Relaxed surfaces of Sc5Ga2O2 (Imma)

Miller indices refer to the conventional cell with roughly a = 6.3 Å, b = 17.3 Å, c = 6.3 Å. A slab's termination, or an adsorbate's site, needn't be the most stable one. Unless it was free, the lattice is the bulk crystal's, which may come from another functional.

A (010) slab (16 Ga, 16 O and 40 Sc atoms), relaxed in r2SCAN:
72
Lattice="6.0977 0 0 0 12.2692 0 0 0 31.9038" pbc="T T F"
O 3.049 3.396 7.505
O 0 5.806 7.505
Sc 1.524 4.601 7.931
Sc 4.573 4.601 7.931
Sc 3.049 2.396 9.261
Sc 0 6.806 9.261
Sc 3.049 9.263 9.496
Sc 0 12.208 9.496
Ga 0 2.834 9.585
Ga 3.049 6.368 9.585
Ga 0 9.402 9.801
Ga 3.049 12.069 9.801
Sc 1.524 4.601 11.335
Sc 4.573 4.601 11.335
O 3.049 3.072 11.662
O 0 6.13 11.662
Sc 1.506 1.541 11.823
Sc 4.592 1.541 11.823
Sc 1.543 7.661 11.823
Sc 4.555 7.661 11.823
O 3.049 9.22 11.78
Sc 1.524 10.736 11.753
Sc 4.573 10.736 11.753
O 0 12.251 11.78
Ga 0 2.953 13.747
Ga 3.049 6.249 13.747
Ga 3.049 0.119 13.825
Ga 0 9.083 13.825
Sc 3.049 3.513 13.941
Sc 0 5.688 13.941
Sc 3.049 9.5 14.035
Sc 0 11.971 14.035
O 0 0.258 15.952
Sc 1.529 1.651 15.952
Sc 4.569 1.651 15.952
O 3.049 3.032 15.952
O 0 6.17 15.952
Sc 1.52 7.55 15.952
Sc 4.578 7.55 15.952
O 3.049 8.944 15.952
Sc 3.049 9.5 17.869
Sc 0 11.971 17.869
Sc 3.049 3.513 17.963
Sc 0 5.688 17.963
Ga 3.049 0.119 18.079
Ga 0 9.083 18.079
Ga 0 2.953 18.157
Ga 3.049 6.249 18.157
Sc 1.506 1.541 20.08
Sc 4.592 1.541 20.08
Sc 1.543 7.661 20.08
Sc 4.555 7.661 20.08
O 3.049 9.22 20.124
O 0 12.251 20.124
O 3.049 3.072 20.241
O 0 6.13 20.241
Sc 1.524 10.736 20.151
Sc 4.573 10.736 20.151
Sc 1.524 4.601 20.569
Sc 4.573 4.601 20.569
Ga 0 9.402 22.103
Ga 3.049 12.069 22.103
Ga 0 2.834 22.319
Ga 3.049 6.368 22.319
Sc 3.049 9.263 22.408
Sc 0 12.208 22.408
Sc 3.049 2.396 22.643
Sc 0 6.806 22.643
Sc 1.524 4.601 23.972
Sc 4.573 4.601 23.972
O 3.049 3.396 24.398
O 0 5.806 24.398
